Relaxed structures from a DFT study of gaseous MoCl3(NH2); name: amidotrichloromolybdenum

They can include metastable forms and fragments. An ion may have rearranged or come apart. Learned potentials proposed many of the starting structures.

The neutral form of MoCl3(NH2) (3 Cl, 2 H, 1 Mo and 1 N atoms, triplet), relaxed in ωB97X-D3(BJ):
7
pbc="F F F"
Mo -0.044 0.018 -0.675
Cl -0.425 -1.932 -1.732
Cl -2.071 0.96 -0.398
Cl 1.198 1.555 -1.752
N 0.376 -0.168 1.154
H -0.262 0.135 1.878
H 1.229 -0.568 1.526

The cation of MoCl3(NH2) (3 Cl, 2 H, 1 Mo and 1 N atoms, charge +1, doublet), relaxed in ωB97X-D3(BJ):
7
pbc="F F F"
Mo -0.143 0.145 -0.663
Cl -0.25 -1.754 -1.715
Cl -2.085 1.104 -0.598
Cl 1.396 1.517 -1.352
N 0.274 -0.257 1.084
H -0.301 0.015 1.88
H 1.11 -0.769 1.363

The anion of MoCl3(NH2) (3 Cl, 2 H, 1 Mo and 1 N atoms, charge -1, quartet), relaxed in ωB97X-D3(BJ):
7
pbc="F F F"
Mo -0.217 0.004 -0.72
Cl -1.136 -2.217 -0.68
Cl -2.216 1.116 -1.241
Cl 1.265 1.782 -1.371
N 0.685 -0.242 0.972
H 0.381 -0.932 1.645
H 1.239 0.49 1.395
